Relaxed structures: amorphous P5Se85Te10

A learned potential made each cell by melting and quenching, and DFT then relaxed it at 0 K.

A cell of the glass, with its volume free (P4Se83Te10), relaxed in r2SCAN+rVV10:
97
Lattice="14.5546 0 0 0 14.5546 0 0 0 14.5546" pbc="T T T"
Se 7.456 7.444 0.236
Se 11.941 7.5 0.327
Se 3.17 0.406 0.702
Se 4.866 11.54 0.897
Te 7.396 14.412 0.961
Se 13.186 13.226 1.052
Se 14.045 2.739 1.204
Se 8.641 10.319 1.303
Se 11.982 9.411 1.654
Se 1.224 10.704 1.721
Se 11.446 14.112 2.283
Te 5.398 1.209 2.403
Te 2.905 3.436 2.496
Se 8.13 7.219 2.503
Te 7.529 3.446 2.659
Se 11.291 4.696 2.729
Se 5.537 12.777 2.683
Te 14.185 9.062 2.928
Se 1.808 5.736 2.98
Se 8.683 11.802 3.118
Se 12.876 2.923 3.183
Se 1.999 12.104 3.411
Te 6.316 5.763 3.53
Se 10.962 12.216 3.638
Se 0.459 13.912 3.596
Se 4.356 8.962 3.767
Se 9.534 1.06 4.816
Se 2.259 8.585 4.765
Se 10.473 9.132 4.794
Te 10.792 5.376 5.088
P 2.514 6.309 5.09
Se 8.465 3.107 5.158
Se 7.764 14.159 5.244
Se 12.15 7.57 5.284
Se 4.234 3.252 5.428
Se 3.879 14.38 5.521
Se 5.86 8.958 5.564
Se 0.385 5.683 5.752
Te 14.189 13.843 6.007
Se 6.244 11.19 6.184
Se 12.86 11.69 6.17
Se 9.104 9.144 6.727
P 3.716 1.709 6.791
Se 2.927 12.748 6.887
Se 14.396 10.078 6.962
Se 5.549 5.622 7.552
Se 7.814 14.03 7.625
Se 1.69 1.827 7.785
Se 7.857 5.709 7.82
Se 14.23 6.597 7.817
Se 4.828 11.747 7.94
Se 9.989 13.251 7.886
Se 2.978 7.964 8.113
Se 11.151 0.639 8.451
Se 8.496 3.519 8.507
Se 10.526 9.605 8.522
Se 4.843 1.455 8.759
P 4.577 7.039 9.086
Se 14.16 10.165 9.274
P 2.778 0.72 9.52
Se 0.278 5.156 9.552
Se 10.643 7.533 9.652
Se 6.116 8.558 9.73
Se 1.259 11.769 9.839
Se 11.631 4.212 10.042
Se 14.509 2.167 10.526
Se 3.189 10.674 10.511
Se 9.384 3.615 10.651
Se 7.834 11.164 10.676
Se 11.497 0.45 10.802
Se 3.996 5.604 10.794
Se 13.739 14.439 10.863
Se 2.161 2.115 11.267
Se 9.681 12.37 11.293
Te 1.677 6.4 11.43
Se 7.149 7.092 11.389
Se 9.318 7.976 11.556
Se 7.347 0.433 11.696
Se 5.21 1.373 11.996
Se 12.269 5.003 12.184
Se 13.715 11.749 12.465
Se 12.667 8.244 12.694
Se 6.667 11.229 12.825
Se 3.075 10.86 12.906
Se 14.508 9.573 13.142
Se 4.105 8.878 13.539
Se 8.499 1.239 13.583
Te 4.526 13.837 13.568
Se 11.179 3.64 13.726
Se 8.102 5.411 13.805
Se 11.907 12.337 13.771
Se 8.698 11.788 13.927
Se 12.51 1.753 14.244
Se 2.417 7.404 14.223
Se 6.372 3.923 14.466
Se 2.922 3.971 14.526
Se 4.51 5.671 14.49

A cell of the glass, with its volume free (P6Se86Te10), relaxed in r2SCAN+rVV10:
102
Lattice="14.7225 0 0 0 14.7225 0 0 0 14.7225" pbc="T T T"
Te 9.088 3.706 0.085
Se 6.65 4.293 0.237
Se 14.548 11.719 0.765
Se 2.469 0.529 1.324
Se 0.906 6.188 1.298
Se 8.751 7.957 1.395
P 10.051 0.447 1.522
Se 1.749 2.719 1.527
Se 12.633 3.873 1.451
Se 13.287 6.129 1.646
Se 5.255 6.893 1.761
Te 8.284 13.416 1.984
Se 9.189 2.427 2.323
Se 3.698 3.906 2.279
Se 11.889 14.572 2.386
Se 6.814 8.506 2.529
Se 0.02 10.1 2.595
Se 9.909 6.318 2.77
Se 4.876 11.71 2.987
Se 1.678 7.022 3.32
Se 12.649 9.635 3.281
Se 3.566 9.804 3.385
P 2.025 14.207 3.375
Te 11.886 3.501 3.897
Se 4.156 13.645 4.108
Se 9.384 9.911 4.273
Te 2.963 5.017 4.411
Se 6.751 3.74 4.609
Se 8.548 0.442 4.847
Se 1.94 1.259 4.819
Se 14.232 3.799 4.84
Se 14.135 12.644 4.829
Se 8.896 6.765 4.87
Se 10.234 13.463 4.936
P 14.375 1.555 5.208
Se 12.402 11.236 5.213
Se 8.726 4.548 5.627
Se 3.554 8.915 5.581
Se 5.228 7.273 5.75
Se 1.329 11.65 5.874
Se 11.702 7.402 6.151
Se 4.873 1.127 6.366
P 9.285 10.248 6.355
Se 5.475 3.395 6.543
Se 13.969 7.756 6.474
Se 8.882 1.448 7.01
Se 9.641 12.434 7.018
Se 10.971 2.462 7.09
Se 7.186 10.267 7.268
Se 6.327 14.228 7.278
Se 2.161 3.297 7.4
Se 14.243 1.626 7.535
Se 6.583 8.038 7.579
Te 1.979 13.405 7.551
Se 10.555 8.879 7.71
Se 12.209 0.511 7.77
Se 2.027 5.597 7.938
Se 14.495 6.217 8.298
Se 1.977 8.904 8.721
Se 9.419 5.549 9.029
Se 3.748 10.52 9.026
Se 5.399 13.929 9.43
Se 2.276 2.113 9.463
Se 1.062 12.474 9.743
Se 12.31 7.363 9.989
Se 13.562 13.134 9.953
Se 4.508 2.514 10.062
Se 8.591 1.251 10.192
Se 7.468 4.869 10.193
Se 9.005 10.476 10.282
P 10.852 6.046 10.701
Se 0.821 9.107 10.714
Se 7.346 14.106 10.783
Se 13.687 0.588 10.905
Te 5.916 7.801 10.891
Se 14.062 4.272 11.064
Se 4.335 4.582 11.143
Se 4.615 10.068 11.088
Se 11.803 4.051 11.495
Se 8.216 3.126 11.592
Se 10.521 13.211 11.69
Se 1.745 7.198 11.843
P 10.13 11.02 11.974
Se 12.271 10.154 12.091
Se 3.587 13.285 12.277
Se 9.595 6.818 12.482
Se 2.533 0.647 12.557
Se 0.101 5.863 12.736
Te 0.071 0.182 13.151
Se 3.574 3.943 13.3
Se 6.428 8.03 13.333
Se 11.608 13.656 13.746
Te 6.884 11.283 13.795
Se 10.283 0.938 14.036
Se 11.371 6.7 14.012
Se 5.229 2.537 14.092
Te 1.638 10.646 14.117
Se 9.304 10.614 14.073
Te 12.448 9.102 14.34
Se 3.604 12.264 14.412
Se 4.36 7.879 14.587
Se 6.973 13.78 14.558

A cell of the glass, with its volume free (P4Se83Te10), relaxed in r2SCAN+rVV10:
97
Lattice="14.5538 0 0 0 14.5538 0 0 0 14.5538" pbc="T T T"
Te 7.308 9.418 0.026
Se 10.803 3.115 0.194
Se 7.399 13.665 0.291
Se 11.095 9.61 0.449
Se 5.473 3.131 0.65
Se 13.933 1.345 0.724
P 12.651 12.52 0.916
Se 14.136 6.96 0.985
Se 11.945 0.124 1.089
Se 9.41 4.76 1.067
Se 2.644 5.185 1.117
Se 3.89 14.267 1.071
Se 9.252 8.569 1.433
Se 10.609 11.832 1.539
Se 0.76 10.597 1.671
Se 0.585 4.367 2.235
P 4.24 4.12 2.321
Se 14.081 8.664 2.526
Se 7.232 14.189 2.554
Se 8.225 3.568 2.709
Se 14.018 12.237 2.747
Se 5.768 5.78 2.765
Se 12.365 4.014 3.081
Se 4.157 7.58 3.091
Se 1.399 2.537 3.45
Se 5.894 9.079 3.478
Se 11.626 7.045 3.877
Se 3.902 11.9 3.858
Te 7.674 12.071 3.902
Te 13.134 1.951 4.388
Se 10.79 9.249 4.357
Se 3.182 14.07 4.421
Te 2.165 10.125 4.469
Te 9.958 3.956 4.719
Se 10.067 12.492 4.68
Se 10.573 1.525 5.098
Se 6.239 2.941 5.223
Se 2.487 3.777 5.245
Se 6.482 0.612 5.689
Se 0.197 6.55 5.69
Se 12.641 9.881 5.741
Se 6.103 9.272 5.851
P 12.496 6.464 5.951
Se 6.832 7.097 6.371
Se 13.207 13.694 6.383
Se 4.368 14.534 6.415
Se 7.929 3.831 6.529
Se 0.762 4.416 6.622
Se 0.826 13.046 6.605
Se 9.788 13.153 6.934
Se 2.678 9.779 6.97
Se 11.8 4.793 7.084
Se 11.972 8.204 7.271
Se 5.017 6.058 7.399
Te 0.54 10.779 7.926
Se 9.839 11.053 7.999
Se 12.866 0.842 8.2
Se 2.012 1.67 8.453
Se 7.641 10.841 8.732
Se 9.161 6.897 9.332
Se 2.312 3.809 9.418
Se 0.183 0.514 9.476
Se 5.432 14.133 9.502
Se 5.482 6.417 9.695
Se 4.206 10.713 9.656
Se 7.576 5.322 9.885
Se 13.225 7.131 9.9
Se 3.44 12.907 9.872
Se 12.995 9.462 10.243
Se 13.587 3.934 10.331
Se 11.241 4.036 10.422
Se 2.312 7.553 10.589
Se 13.128 12.622 10.888
Se 5.46 2.95 11.085
Se 10.642 9.727 11.068
Se 7.868 11.281 11.066
Se 8.998 13.366 11.058
Se 10.747 1.861 11.293
Se 5.818 0.692 11.529
Se 9.991 7.599 11.526
Se 3.197 3.438 11.558
Se 5.014 9.858 11.689
Se 0.074 11.247 12.145
Te 14.423 7.128 12.185
P 3.335 8.411 12.326
Se 14.487 4.428 12.432
Te 11.082 13.136 12.441
Se 1.609 0.166 12.507
Se 14.117 1.381 12.943
Se 9.302 2.31 13.039
Te 6.92 7.209 12.975
Se 4.484 6.834 13.556
Se 1.291 12.75 13.625
Se 1.965 9.321 13.714
Te 12.059 7.002 13.925
Se 3.74 1.726 14.423
Se 5.21 12.809 14.384

A cell of the glass, with its volume free (P6Se86Te10), relaxed in r2SCAN+rVV10:
102
Lattice="14.6505 0 0 0 14.6505 0 0 0 14.6505" pbc="T T T"
Te 6.431 6.876 0.083
Se 4.517 13.057 0.448
Se 5.764 3.445 0.467
Se 8.809 1.735 0.602
Te 14.546 5.372 0.951
Se 13.08 12.434 0.979
Se 3.687 4.357 1.053
Se 3.078 11.363 1.192
Se 8.224 10.075 1.266
Se 2.827 1.115 1.636
Se 10.548 7.091 1.576
Se 0.315 7.909 1.641
Se 12.011 1.421 1.93
Se 3.799 6.603 1.897
Se 7.844 13.319 2.423
Se 14.064 2.206 2.521
Se 10.055 9.244 2.516
Se 4.442 10.062 2.649
Se 0.921 0.301 2.687
Se 7.962 0.999 2.723
Se 8.189 4.3 2.938
Se 10.323 5.285 3.044
Se 13.077 13.097 3.192
Se 4.186 1.766 3.475
Se 9.769 12.525 3.45
Se 7.201 7.724 3.713
Te 4.969 6.444 4.156
Se 13.657 5.424 4.316
Se 4.884 14.306 4.287
Se 13.859 11.206 4.465
Se 3.557 10.628 4.772
Se 1.781 9.108 5.031
Se 1.766 3.13 5.067
Se 7.539 4.36 5.221
Se 13.475 7.596 5.201
Se 6.965 11.02 5.584
Se 9.035 12.093 5.676
Se 11.152 7.798 5.776
Se 7.407 8.709 5.82
Se 8.601 0.858 6.027
Se 14.461 4.001 6.037
Se 3.496 13.857 6.094
Se 12.983 1.179 6.185
Se 9.261 3.141 6.241
Se 12.1 13.619 6.28
Se 2.541 7.351 6.446
P 14.063 12.448 6.402
Se 3.397 4.062 6.594
Se 5.082 2.409 6.699
Se 10.855 6.074 7.272
Se 13.438 10.661 7.66
Se 4.578 0.426 7.841
Se 11.836 2.237 7.925
Te 0.45 7.247 8.044
Se 8.885 14.624 8.211
Se 2.27 11.264 8.49
Se 8.533 10.94 8.687
Se 4.505 6.292 9.116
Te 6.534 4.638 9.293
Te 11.883 7.397 9.28
Se 5.464 9.858 9.444
P 0.233 10.755 9.443
Se 2.098 1.86 9.647
Se 8.16 6.632 9.595
Se 6.625 11.987 9.608
Se 7.516 1.134 9.655
Se 0.21 3.283 9.796
P 3.299 9.684 9.799
P 2.658 5.166 9.878
Se 8.972 3.053 10.148
Te 12.898 1.694 10.195
Se 11.034 12.925 10.158
Se 0.063 12.871 10.252
Se 1.431 6.994 10.445
Se 10.08 10.731 10.408
Se 11.999 5.198 10.684
Se 7.501 7.961 11.375
Se 4.045 13.507 11.423
Se 4.81 1.223 11.734
Se 12.825 12.653 11.656
P 2.689 2.119 11.818
Se 2.649 10.367 11.904
Se 3.138 4.437 12.041
Se 11.834 8.178 12.225
Se 8.768 3.47 12.419
Te 6.142 4.006 12.426
Se 8.948 14.051 12.509
P 12.107 5.964 12.852
Se 5.467 12.517 12.991
Se 14.395 5.682 13.118
Te 3.454 8.264 13.08
Se 8.583 7.2 13.341
Te 14.281 1.891 13.366
Se 1.325 14.547 13.664
Se 9.114 10.547 13.799
Se 10.212 12.652 13.906
Se 7.369 0.351 13.953
Se 12.013 1.238 14.091
Se 12.435 9.4 14.145
Se 0.363 12.489 14.196
Se 0.144 9.043 14.321
Se 5.561 9.22 14.265

A cell of the glass, with its volume free (P4Se84Te10), relaxed in r2SCAN+rVV10:
98
Lattice="14.5506 0 0 0 14.5506 0 0 0 14.5506" pbc="T T T"
Se 12.984 8.281 0.366
Se 0.671 11.503 0.386
Te 9.425 1.347 0.736
Se 13.038 14.284 0.681
Se 3.064 14.318 0.847
Se 4.549 4.505 0.859
Se 9.366 8.895 1.158
Se 7.049 12.653 1.411
Te 10.03 5.157 1.479
Se 5.671 2.523 1.608
Se 11.634 9.67 1.665
Se 1.93 8.733 1.944
Te 1.557 1.432 1.996
Se 1.088 5.258 1.961
Se 7.613 0.138 2.344
Se 3.861 9.889 2.349
Se 10.074 2.518 2.808
Se 13.665 4.448 2.959
Se 11.886 6.004 3.051
Se 9.601 11.386 3.147
Se 13.773 12.095 3.304
Se 2.054 6.797 3.428
Se 4.702 2.126 3.686
Se 6.69 5.351 3.964
Se 2.903 11.375 4.037
Se 4.248 13.251 4.15
Se 12.161 13.547 4.163
Se 1.21 0.415 4.347
Se 6.828 9.931 4.288
Te 13.401 9.988 4.687
Se 13.555 0.92 4.825
P 9.049 10.079 4.812
P 5.702 3.798 4.933
Se 9.937 8.193 5.18
Se 8.814 13.427 5.617
Se 5.924 8.391 5.813
Se 3.63 4.163 5.859
Se 10.733 1.734 6.025
Se 13.421 6.369 6.125
Se 5.519 13.011 6.14
Se 6.949 2.458 6.301
Se 0.752 10.013 6.32
Se 9.405 11.361 6.651
Se 9.603 5.09 6.917
Se 0.556 5.184 7.12
Se 4.302 9.486 7.122
P 4.17 5.712 7.436
Se 2.27 6.924 7.418
Se 12.318 2.569 7.45
Te 9.074 0.205 7.805
Se 7.64 4.122 7.801
Se 3.804 12.967 7.787
Se 11.81 9.531 7.912
Te 12.454 7.166 8.549
Te 13.926 11.042 8.465
Se 0.369 0.176 8.575
Se 11.113 4.364 8.55
Se 4.227 0.319 9.027
Se 7.391 12.922 8.987
Se 12.677 14.165 9.111
Se 5.141 10.142 9.219
Se 3.623 4.693 9.455
Se 1.069 2.012 9.782
Se 0.827 9.438 9.755
Se 5.381 3.226 9.896
Se 5.782 7.942 9.896
Se 9.474 9.018 10.36
Se 6.071 14.15 10.418
Se 10.686 7.067 10.664
Se 13.107 12.42 10.727
Se 0.053 6.378 11.089
Se 6.677 4.883 11.195
Se 13.427 4.405 11.288
Se 7.473 8.384 11.449
Se 9.488 0.755 11.655
Se 2.171 1.263 11.806
Se 11.774 1.376 11.761
Se 9.548 12.953 11.807
Se 8.638 4.067 12.005
Se 3.273 7.27 11.995
Te 0.412 10.433 12.219
Se 2.744 12.636 12.2
Te 6.703 11.16 12.704
Se 1.863 3.471 12.806
Se 12.696 9.227 12.758
Se 3.432 9.474 12.797
Se 11.848 4.955 13.064
Se 1.343 6.49 13.126
Se 4.153 3.958 13.192
Se 0.074 0.241 13.429
Te 12.149 2.588 14.014
Se 5.489 9.37 14.02
P 1.642 13.195 13.97
Se 5.825 13.209 13.981
Se 9.92 12.432 14.07
Se 9.698 7.193 14.225
Se 7.942 3.368 14.259
Se 12.273 12.282 14.253

A cell of the glass, with its volume free (P6Se86Te10), relaxed in r2SCAN+rVV10:
102
Lattice="14.7225 0 0 0 14.7225 0 0 0 14.7225" pbc="T T T"
Se 8.56 3.741 0.236
Se 4.883 9.972 0.413
Se 10.197 0.694 0.688
P 12.998 12.91 0.68
Se 4.49 12.217 0.827
Se 5.465 0.48 0.871
Se 7.418 7.327 0.929
Se 13.976 0.257 0.975
Se 2.828 8.901 1.035
Se 12.035 9.708 1.172
Se 10.787 13.191 1.231
Se 14.484 7.101 1.43
Te 1.589 5.339 1.689
Se 4.65 2.453 1.809
Te 5.373 6.031 1.831
Se 11.982 3.678 2.209
Se 6.912 14.166 2.426
Se 0.524 11.078 2.963
P 5.422 12.499 3.023
Se 1.635 13.231 3.04
P 13.236 0.571 3.069
Se 2.749 1.68 3.076
Se 13.93 2.751 3.128
Se 10.671 9.696 3.117
Se 2.293 9.604 3.234
Se 7.192 11.093 3.16
Se 13.261 6.575 3.434
Se 6.543 4.429 3.461
Se 6.065 9.021 3.453
Se 2.693 5.893 3.931
Se 9.801 6.198 3.998
Se 11.116 11.752 4.219
Se 0.29 14.482 4.452
Te 11.146 4.144 4.731
Se 13.4 8.501 4.708
Se 6.665 1.289 4.928
Se 7.686 5.825 4.967
Se 3.09 2.439 5.254
Se 1.685 4.344 5.417
Se 5.84 8.616 5.759
Se 0.771 8.357 5.963
Se 4.309 10.455 6.078
Se 5.732 14.168 6.062
Se 11.244 10.818 6.382
Se 9.044 9.906 6.467
Se 0.154 12.016 6.55
Se 7.817 13.52 6.936
Se 7.032 2.435 6.985
Se 9.62 7.694 7.03
Se 13.399 2.571 7.338
Se 10.221 4.623 7.423
Te 4.567 5.04 7.361
Se 11 13.729 7.375
Se 10.391 1.281 7.578
Se 0.23 9.817 7.66
Se 3.489 7.265 7.825
Se 4.994 11.449 8.019
P 8.223 0.812 8.077
Se 13.704 5.886 8.117
P 12.22 4.164 8.199
Se 0.016 13.236 8.531
Se 6.76 5.326 8.752
Te 2.268 1.898 9.039
Se 2.183 14.004 9.069
Se 6.845 7.587 9.411
Se 9.207 7.645 9.385
Te 12.492 7.674 9.411
Se 4.68 1.599 9.559
Se 3.233 10.832 9.581
Se 11.449 13.017 9.649
Se 2.286 7.143 9.835
Se 10.561 10.91 9.839
Se 7.813 0.88 10.139
Se 11.672 3.718 10.329
Te 13.426 1.854 10.506
Se 8.252 11.145 10.817
Se 3.895 8.251 11.228
Se 4.33 12.068 11.263
Se 6.75 4.048 11.617
Se 4.492 4.662 11.682
Se 4.737 0.84 11.942
Se 12.747 6.867 11.869
Se 5.897 10.671 12.185
Te 0.898 9.088 12.262
Se 0.253 13.082 12.521
Se 13.046 9.053 12.682
P 9.207 11.953 12.732
Se 2.588 0.877 12.775
Se 0.795 4.265 12.904
Se 4.07 6.575 12.939
Se 12.86 1.653 12.966
Se 9.701 0.489 13.131
Se 12.702 12.841 13.127
Se 7.855 13.737 13.182
Se 7.761 6.809 13.394
Se 6.833 2.706 13.543
Se 9.563 5.214 13.525
Se 13.467 3.793 13.884
Te 1.324 11.216 13.902
Se 2.266 2.845 14.075
Te 10.151 8.776 14.383
Se 8.435 10.643 14.442
